Relaxed structures: R-3m Bi2Se3(0001) on I41/amd CaCrO4(101)

7 cells of Bi2Se3(0001) on 3 of CaCrO4(101), with [10-10] along [010]; the film is strained by +0.5% and −1.3% in the plane and +0.6% along its normal. The learned potential PET-MAD placed the film on the substrate, for up to three pairs of terminations. DFT then relaxed up to 6 Å on each side of the interface, with the rest of the substrate held and the rest of the film rigid, and the same atoms of each slab alone.

The interface (42 Bi, 24 Ca, 24 Cr, 96 O and 63 Se atoms), relaxed in r2SCAN+rVV10:
249
Lattice="-4.3511 5.7582 0 -9.2552 -11.5164 0 0 0 60.48" pbc="T T F"
O -10.1 -9.301 7.013
O -11.724 -7.18 7.007
Ca -12.773 -5.125 7.037
Ca -6.788 -5.125 7.037
O -8.465 -3.543 7.013
O -10.089 -1.422 7.007
O -4.103 -1.422 7.007
Ca -5.153 0.633 7.037
O -6.831 2.215 7.013
O -8.641 -6.517 7.529
O -7.006 -0.758 7.529
O -1.02 -0.758 7.529
Cr -11.374 -8.593 7.744
O -11.057 -3.843 7.676
O -5.071 -3.843 7.676
Cr -9.739 -2.834 7.744
Cr -3.754 -2.834 7.744
O -3.437 1.915 7.676
Cr -8.43 -6.368 9.123
Cr -6.796 -0.61 9.123
Cr -0.81 -0.61 9.123
O -13.095 -5.372 9.258
O -7.109 -5.372 9.258
O -5.474 0.386 9.258
O -11.115 -8.389 9.356
O -9.481 -2.631 9.356
O -3.495 -2.631 9.356
O -8.177 -7.819 9.841
O -6.542 -2.061 9.841
O -4.907 3.697 9.841
O -9.75 -5.726 9.85
O -8.116 0.032 9.85
O -2.13 0.032 9.85
Ca -11.38 -4.075 10.231
Ca -5.394 -4.075 10.231
Ca -3.759 1.683 10.231
Ca -10.081 -7.615 11.407
Ca -8.446 -1.857 11.407
Ca -2.46 -1.857 11.407
O -8.964 -9.655 11.838
O -11.736 -5.986 11.838
O -5.75 -5.986 11.838
O -7.329 -3.897 11.838
O -4.116 -0.228 11.838
O -5.695 1.861 11.838
O -10.322 -3.277 12.162
O -4.336 -3.277 12.162
O -2.702 2.482 12.162
O -8.384 -6.335 12.506
O -6.75 -0.577 12.506
O -0.764 -0.577 12.506
Cr -13.053 -5.34 12.601
Cr -7.067 -5.34 12.601
Cr -5.433 0.418 12.601
Cr -10.06 -3.079 13.782
Cr -4.074 -3.079 13.782
Cr -2.44 2.679 13.782
O -10.378 -7.842 13.877
O -8.743 -2.084 13.877
O -2.758 -2.084 13.877
O -12.791 -5.143 14.221
O -6.806 -5.143 14.221
O -5.171 0.616 14.221
O -7.026 -8.191 14.545
O -9.798 -4.522 14.545
O -3.813 -4.522 14.545
O -5.392 -2.433 14.545
O -2.178 1.236 14.545
O -3.757 3.325 14.545
Ca -8.702 -6.576 14.964
Ca -7.067 -0.817 14.964
Ca -1.082 -0.817 14.964
Ca -11.695 -4.314 16.146
Ca -5.709 -4.314 16.146
Ca -4.074 1.444 16.146
O -9.02 -8.457 16.565
O -10.599 -6.367 16.565
O -7.385 -2.699 16.565
O -8.964 -0.609 16.565
O -2.978 -0.609 16.565
O -5.75 3.06 16.565
O -13.592 -5.747 16.889
O -7.606 -5.747 16.889
O -5.971 0.011 16.889
O -10.019 -3.048 17.233
O -4.033 -3.048 17.233
O -2.399 2.711 17.233
Cr -10.337 -7.811 17.328
Cr -8.702 -2.053 17.328
Cr -2.716 -2.053 17.328
Cr -13.33 -5.549 18.51
Cr -7.344 -5.549 18.51
Cr -5.709 0.209 18.51
O -12.013 -4.554 18.605
O -6.027 -4.554 18.605
O -4.392 1.204 18.605
O -10.075 -7.613 18.948
O -8.44 -1.855 18.948
O -2.454 -1.855 18.948
O -7.082 -6.993 19.273
O -8.661 -4.903 19.273
O -5.447 -1.234 19.273
O -7.026 0.855 19.273
O -1.04 0.855 19.273
O -3.813 4.524 19.273
Ca -10.322 -3.276 19.697
Ca -4.337 -3.276 19.702
Ca -2.692 2.489 19.706
Ca -9.012 -6.81 20.886
Ca -1.392 -1.052 20.874
Ca -7.377 -1.049 20.867
O -10.641 -5.159 21.25
O -6.242 -3.073 21.249
O -7.869 -8.826 21.251
O -4.662 -5.162 21.251
O -3.006 0.61 21.258
O -4.585 2.701 21.257
O -9.291 -2.49 21.733
O -3.293 -2.486 21.732
O -10.917 -8.25 21.769
O -13.282 -5.512 21.845
O -5.648 0.256 21.822
O -7.303 -5.516 21.866
Cr -11.962 -4.516 21.978
Cr -5.984 -4.519 21.98
Cr -4.333 1.25 21.977
Cr -9.01 -2.278 23.335
Cr -3.034 -2.29 23.343
Cr -10.636 -8.034 23.375
O -9.313 -7.031 23.415
O -7.686 -1.28 23.382
O -1.708 -1.291 23.419
O -11.749 -4.356 23.57
O -5.764 -4.351 23.571
O -4.137 1.398 23.576
Ca -9.252 -11.51 24.083
O -10.296 -9.442 24.131
O -11.902 -7.326 24.127
O -5.92 -7.322 24.092
Ca -7.608 -5.74 24.125
O -8.666 -3.688 24.088
O -4.307 -1.584 24.082
Ca -5.981 0.007 24.062
O -7.056 2.05 24.081
Se -9.035 -6.817 26.922
Se -5.817 -4.39 26.902
Se -9.615 -2.744 26.93
Se -2.507 -1.892 26.924
Se -3.08 2.199 26.871
Se -12.87 -5.202 27.001
Se -6.347 -0.267 27.036
Bi -10.005 -9.039 28.464
Bi -6.671 -6.598 28.494
Bi -10.463 -4.912 28.514
Bi -3.456 -4.067 28.498
Bi -7.27 -2.525 28.5
Bi -3.913 0.023 28.489
Bi -4.517 4.068 28.497
Se -7.606 -8.789 30.43
Se -11.399 -7.144 30.445
Se -8.148 -4.669 30.436
Se -4.875 -2.199 30.437
Se -8.674 -0.546 30.434
Se -1.596 0.288 30.417
Se -5.436 1.909 30.429
Bi -9.038 -6.874 32.373
Bi -12.846 -5.229 32.373
Bi -5.772 -4.406 32.373
Bi -9.58 -2.761 32.373
Bi -2.506 -1.938 32.373
Bi -6.315 -0.293 32.373
Bi -3.049 2.175 32.373
Se -9.941 -9.076 33.942
Se -6.675 -6.608 33.942
Se -10.483 -4.963 33.942
Se -3.409 -4.14 33.942
Se -7.218 -2.495 33.942
Se -3.952 -0.027 33.942
Se -4.494 4.086 33.942
Se -7.597 -8.776 36.704
Se -11.406 -7.131 36.704
Se -8.14 -4.663 36.704
Se -4.874 -2.195 36.704
Se -8.682 -0.55 36.704
Se -1.608 0.272 36.704
Se -5.417 1.918 36.704
Bi -9.041 -6.865 38.272
Bi -12.85 -5.22 38.272
Bi -5.775 -4.398 38.272
Bi -9.584 -2.752 38.272
Bi -2.509 -1.93 38.272
Bi -6.318 -0.285 38.272
Bi -3.052 2.183 38.272
Se -9.948 -9.064 40.218
Se -6.682 -6.596 40.218
Se -10.49 -4.951 40.218
Se -3.416 -4.128 40.218
Se -7.224 -2.483 40.218
Se -3.959 -0.015 40.218
Se -4.501 4.098 40.218
Bi -7.588 -8.793 42.166
Bi -11.396 -7.148 42.166
Bi -8.13 -4.68 42.166
Bi -4.864 -2.212 42.166
Bi -8.673 -0.567 42.166
Bi -1.598 0.255 42.166
Bi -5.407 1.901 42.166
Se -9.033 -6.882 43.735
Se -12.842 -5.237 43.735
Se -5.767 -4.414 43.735
Se -9.576 -2.769 43.735
Se -2.501 -1.947 43.735
Se -6.31 -0.301 43.735
Se -3.044 2.166 43.735
Se -9.955 -9.05 46.496
Se -6.69 -6.583 46.496
Se -10.498 -4.937 46.496
Se -3.424 -4.115 46.496
Se -7.232 -2.47 46.496
Se -3.966 -0.002 46.496
Se -4.509 4.111 46.496
Bi -7.591 -8.785 48.065
Bi -11.399 -7.14 48.065
Bi -8.133 -4.672 48.065
Bi -4.867 -2.204 48.065
Bi -8.676 -0.559 48.065
Bi -1.602 0.264 48.065
Bi -5.41 1.909 48.065
Se -9.028 -6.878 49.99
Se -12.836 -5.233 49.99
Se -5.762 -4.41 49.99
Se -9.57 -2.765 49.99
Se -2.496 -1.942 49.99
Se -6.305 -0.297 49.99
Se -3.039 2.171 49.99
Bi -9.927 -9.082 51.933
Bi -6.661 -6.614 51.933
Bi -10.47 -4.968 51.933
Bi -3.396 -4.146 51.933
Bi -7.204 -2.501 51.933
Bi -3.938 -0.033 51.933
Bi -4.481 4.08 51.933
Se -7.562 -8.816 53.482
Se -11.37 -7.171 53.482
Se -8.105 -4.703 53.482
Se -4.839 -2.235 53.482
Se -8.647 -0.59 53.482
Se -1.573 0.233 53.482
Se -5.381 1.878 53.482

The strained slab of R-3m Bi2Se3(0001) alone (42 Bi and 63 Se atoms), relaxed in r2SCAN+rVV10:
105
Lattice="-4.3511 5.7582 0 -9.2552 -11.5164 0 0 0 40.32" pbc="T T F"
Se -9.065 -6.839 6.897
Se -12.873 -5.193 6.897
Se -5.799 -4.371 6.897
Se -9.608 -2.726 6.897
Se -2.533 -1.903 6.897
Se -6.342 -0.258 6.897
Se -3.076 2.21 6.897
Bi -9.969 -9.04 8.446
Bi -6.703 -6.573 8.446
Bi -10.511 -4.928 8.446
Bi -3.437 -4.105 8.446
Bi -7.245 -2.46 8.446
Bi -3.979 0.008 8.446
Bi -4.522 4.121 8.446
Se -7.599 -8.779 10.388
Se -11.407 -7.134 10.388
Se -8.142 -4.666 10.388
Se -4.876 -2.198 10.388
Se -8.684 -0.553 10.388
Se -1.61 0.27 10.388
Se -5.418 1.915 10.388
Bi -9.041 -6.873 12.314
Bi -12.849 -5.228 12.314
Bi -5.775 -4.405 12.314
Bi -9.583 -2.76 12.314
Bi -2.509 -1.937 12.314
Bi -6.317 -0.292 12.314
Bi -3.052 2.176 12.314
Se -9.944 -9.075 13.883
Se -6.678 -6.607 13.883
Se -10.487 -4.962 13.883
Se -3.412 -4.139 13.883
Se -7.221 -2.494 13.883
Se -3.955 -0.026 13.883
Se -4.497 4.086 13.883
Se -7.6 -8.775 16.645
Se -11.409 -7.13 16.645
Se -8.143 -4.662 16.645
Se -4.877 -2.195 16.645
Se -8.685 -0.549 16.645
Se -1.611 0.273 16.645
Se -5.42 1.918 16.645
Bi -9.044 -6.865 18.213
Bi -12.853 -5.22 18.213
Bi -5.778 -4.397 18.213
Bi -9.587 -2.752 18.213
Bi -2.512 -1.929 18.213
Bi -6.321 -0.284 18.213
Bi -3.055 2.184 18.213
Se -9.951 -9.063 20.159
Se -6.685 -6.596 20.159
Se -10.493 -4.95 20.159
Se -3.419 -4.128 20.159
Se -7.228 -2.482 20.159
Se -3.962 -0.015 20.159
Se -4.504 4.098 20.159
Bi -7.59 -8.793 22.107
Bi -11.399 -7.147 22.107
Bi -8.133 -4.679 22.107
Bi -4.867 -2.212 22.107
Bi -8.676 -0.566 22.107
Bi -1.601 0.256 22.107
Bi -5.41 1.901 22.107
Se -9.036 -6.881 23.676
Se -12.845 -5.236 23.676
Se -5.77 -4.414 23.676
Se -9.579 -2.769 23.676
Se -2.504 -1.946 23.676
Se -6.313 -0.301 23.676
Se -3.047 2.167 23.676
Se -9.958 -9.05 26.437
Se -6.692 -6.582 26.437
Se -10.501 -4.937 26.437
Se -3.427 -4.114 26.437
Se -7.235 -2.469 26.437
Se -3.969 -0.001 26.437
Se -4.512 4.112 26.437
Bi -7.594 -8.784 28.006
Bi -11.402 -7.139 28.006
Bi -8.136 -4.671 28.006
Bi -4.871 -2.203 28.006
Bi -8.679 -0.558 28.006
Bi -1.605 0.265 28.006
Bi -5.413 1.91 28.006
Se -9.031 -6.877 29.93
Se -12.839 -5.232 29.93
Se -5.765 -4.409 29.93
Se -9.573 -2.764 29.93
Se -2.499 -1.942 29.93
Se -6.308 -0.296 29.93
Se -3.042 2.172 29.93
Bi -9.93 -9.081 31.874
Bi -6.664 -6.613 31.874
Bi -10.473 -4.968 31.874
Bi -3.398 -4.145 31.874
Bi -7.207 -2.5 31.874
Bi -3.941 -0.032 31.874
Bi -4.484 4.081 31.874
Se -7.565 -8.815 33.423
Se -11.373 -7.17 33.423
Se -8.107 -4.702 33.423
Se -4.842 -2.235 33.423
Se -8.65 -0.589 33.423
Se -1.576 0.233 33.423
Se -5.384 1.879 33.423

The interface (42 Bi, 24 Ca, 24 Cr, 96 O and 63 Se atoms), relaxed in r2SCAN+rVV10:
249
Lattice="-4.3511 5.7582 0 -9.2552 -11.5164 0 0 0 64" pbc="T T F"
O -8.747 -6.604 7.505
O -7.112 -0.846 7.505
O -1.126 -0.846 7.505
Cr -8.473 -6.401 9.038
Cr -6.838 -0.643 9.038
Cr -0.852 -0.643 9.038
O -13.168 -5.421 9.231
O -7.182 -5.421 9.231
O -5.548 0.337 9.231
O -8.219 -7.882 9.805
O -9.83 -5.759 9.807
O -6.584 -2.123 9.805
O -8.195 -0.001 9.807
O -2.209 -0.001 9.807
O -4.95 3.635 9.805
Ca -11.554 -4.209 10.212
Ca -5.569 -4.21 10.212
Ca -3.934 1.549 10.212
Ca -9.991 -7.549 11.432
Ca -8.356 -1.791 11.432
Ca -2.37 -1.79 11.432
O -8.997 -9.685 11.833
O -11.773 -6.012 11.835
O -5.787 -6.012 11.835
O -7.362 -3.927 11.833
O -4.152 -0.254 11.835
O -5.727 1.831 11.833
O -10.312 -3.268 12.101
O -4.326 -3.268 12.101
O -2.691 2.49 12.101
O -8.393 -6.345 12.514
O -6.759 -0.587 12.514
O -0.773 -0.587 12.514
Cr -13.073 -5.357 12.578
Cr -7.088 -5.357 12.578
Cr -5.453 0.401 12.578
Cr -10.076 -3.091 13.724
Cr -4.09 -3.091 13.724
Cr -2.456 2.668 13.724
O -10.409 -7.864 13.841
O -8.774 -2.105 13.841
O -2.788 -2.105 13.841
O -12.791 -5.143 14.168
O -6.806 -5.143 14.168
O -5.171 0.616 14.168
O -7.026 -8.191 14.492
O -9.798 -4.522 14.492
O -3.813 -4.522 14.492
O -5.392 -2.433 14.492
O -2.178 1.236 14.492
O -3.757 3.325 14.492
Ca -8.702 -6.576 14.911
Ca -7.067 -0.817 14.911
Ca -1.082 -0.817 14.911
Ca -11.695 -4.314 16.093
Ca -5.709 -4.314 16.093
Ca -4.074 1.444 16.093
O -9.02 -8.457 16.512
O -10.599 -6.367 16.512
O -7.385 -2.699 16.512
O -8.964 -0.609 16.512
O -2.978 -0.609 16.512
O -5.75 3.06 16.512
O -13.592 -5.747 16.836
O -7.606 -5.747 16.836
O -5.971 0.011 16.836
O -10.019 -3.048 17.18
O -4.033 -3.048 17.18
O -2.399 2.711 17.18
Cr -10.337 -7.811 17.275
Cr -8.702 -2.053 17.275
Cr -2.716 -2.053 17.275
Cr -13.33 -5.549 18.456
Cr -7.344 -5.549 18.456
Cr -5.709 0.209 18.456
O -12.013 -4.554 18.551
O -6.027 -4.554 18.551
O -4.392 1.204 18.551
O -10.075 -7.613 18.895
O -8.44 -1.855 18.895
O -2.454 -1.855 18.895
O -7.082 -6.993 19.219
O -8.661 -4.903 19.219
O -5.447 -1.234 19.219
O -7.026 0.855 19.219
O -1.04 0.855 19.219
O -3.813 4.524 19.219
Ca -10.337 -3.288 19.638
Ca -4.351 -3.288 19.638
Ca -2.716 2.47 19.638
Ca -8.979 -6.785 20.82
Ca -7.344 -1.026 20.82
Ca -1.358 -1.026 20.82
O -7.882 -8.838 21.239
O -10.655 -5.169 21.239
O -4.669 -5.169 21.239
O -6.248 -3.08 21.239
O -3.034 0.589 21.239
O -4.613 2.679 21.239
O -10.875 -8.218 21.563
O -9.241 -2.459 21.563
O -3.255 -2.459 21.563
O -13.263 -5.482 21.892
O -7.268 -5.499 21.893
O -5.633 0.259 21.885
Cr -11.952 -4.507 22.01
Cr -5.966 -4.51 22.008
Cr -4.334 1.25 22.005
Cr -2.949 -2.257 23.15
Cr -10.611 -7.971 23.151
O -9.311 -6.973 23.204
Cr -8.943 -2.248 23.151
O -7.638 -1.258 23.195
O -1.632 -1.283 23.198
O -11.708 -4.322 23.632
O -5.717 -4.334 23.63
O -4.103 1.44 23.628
O -10.325 -9.384 23.917
O -11.925 -7.32 23.885
O -8.661 -3.674 23.907
O -10.229 -1.589 23.92
O -4.231 -1.59 23.913
O -7.029 2.069 23.9
Ca -7.671 -5.818 24.285
Ca -6.025 -0.07 24.274
Ca -0.093 0.002 24.281
Ca -10.42 -3.393 25.542
Ca -4.436 -3.413 25.533
Ca -2.908 2.45 25.524
O -7.857 -7.657 25.844
O -6.216 -1.911 25.819
O -1.977 0.311 25.778
O -9.396 -5.488 25.932
O -7.758 0.257 25.914
O -4.597 4.057 25.97
O -10.506 -7.931 26.524
O -8.835 -2.178 26.606
O -2.888 -2.151 26.578
Cr -9.174 -6.993 26.661
Cr -7.5 -1.232 26.668
Cr -1.656 -1.079 26.665
O -8.807 -6.823 28.186
O -7.061 -1.006 28.168
O -1.408 -0.665 28.169
Se -9.956 -9.692 30.081
Se -6.638 -7.292 30.109
Se -10.583 -5.572 30.118
Se -7.257 -3.234 30.109
Se -4.03 -0.698 30.081
Se -7.823 1.029 30.122
Se -4.462 3.339 30.126
Bi -8.152 -5.378 31.639
Bi -8.681 -1.253 31.637
Bi -1.619 -0.424 31.558
Bi -11.401 -7.829 31.68
Bi -11.961 -3.712 31.685
Bi -4.891 -2.891 31.677
Bi -5.425 1.204 31.682
Se -9.062 -7.561 33.646
Se -12.883 -5.918 33.586
Se -5.793 -5.115 33.579
Se -9.576 -3.451 33.58
Se -2.516 -2.611 33.581
Se -6.331 -0.975 33.643
Se -3.048 1.462 33.565
Bi -9.95 -9.771 35.525
Bi -6.685 -7.303 35.525
Bi -10.493 -5.658 35.525
Bi -7.227 -3.19 35.525
Bi -3.961 -0.723 35.525
Bi -7.77 0.923 35.525
Bi -4.504 3.39 35.525
Se -11.396 -7.86 37.094
Se -8.13 -5.392 37.094
Se -11.939 -3.747 37.094
Se -4.864 -2.925 37.094
Se -8.673 -1.279 37.094
Se -1.598 -0.457 37.094
Se -5.407 1.188 37.094
Se -9.052 -7.561 39.856
Se -12.861 -5.915 39.856
Se -5.787 -5.093 39.856
Se -9.595 -3.448 39.856
Se -2.521 -2.625 39.856
Se -6.329 -0.98 39.856
Se -3.063 1.488 39.856
Bi -9.954 -9.763 41.424
Bi -6.688 -7.295 41.424
Bi -10.496 -5.65 41.424
Bi -7.23 -3.182 41.424
Bi -3.965 -0.714 41.424
Bi -7.773 0.931 41.424
Bi -4.507 3.399 41.424
Se -11.403 -7.848 43.37
Se -8.137 -5.381 43.37
Se -11.946 -3.736 43.37
Se -4.871 -2.913 43.37
Se -8.68 -1.268 43.37
Se -1.605 -0.445 43.37
Se -5.414 1.2 43.37
Bi -9.043 -7.578 45.318
Bi -12.851 -5.932 45.318
Bi -5.777 -5.11 45.318
Bi -9.585 -3.465 45.318
Bi -2.511 -2.642 45.318
Bi -6.319 -0.997 45.318
Bi -3.053 1.471 45.318
Se -9.946 -9.78 46.887
Se -6.68 -7.312 46.887
Se -10.488 -5.667 46.887
Se -7.222 -3.199 46.887
Se -3.957 -0.731 46.887
Se -7.765 0.914 46.887
Se -4.499 3.382 46.887
Se -11.411 -7.835 49.649
Se -8.145 -5.367 49.649
Se -11.953 -3.722 49.649
Se -4.879 -2.899 49.649
Se -8.687 -1.254 49.649
Se -1.613 -0.431 49.649
Se -5.421 1.214 49.649
Bi -9.046 -7.569 51.217
Bi -12.855 -5.924 51.217
Bi -5.78 -5.101 51.217
Bi -9.589 -3.456 51.217
Bi -2.514 -2.634 51.217
Bi -6.323 -0.988 51.217
Bi -3.057 1.479 51.217
Se -9.941 -9.775 53.142
Se -6.675 -7.307 53.142
Se -10.483 -5.662 53.142
Se -7.217 -3.194 53.142
Se -3.951 -0.727 53.142
Se -7.76 0.919 53.142
Se -4.494 3.386 53.142
Bi -11.383 -7.866 55.086
Bi -8.117 -5.398 55.086
Bi -11.925 -3.753 55.086
Bi -4.851 -2.93 55.086
Bi -8.659 -1.285 55.086
Bi -1.585 -0.463 55.086
Bi -5.393 1.183 55.086
Se -9.017 -7.6 56.634
Se -12.826 -5.955 56.634
Se -5.751 -5.133 56.634
Se -9.56 -3.487 56.634
Se -2.485 -2.665 56.634
Se -6.294 -1.02 56.634
Se -3.028 1.448 56.634
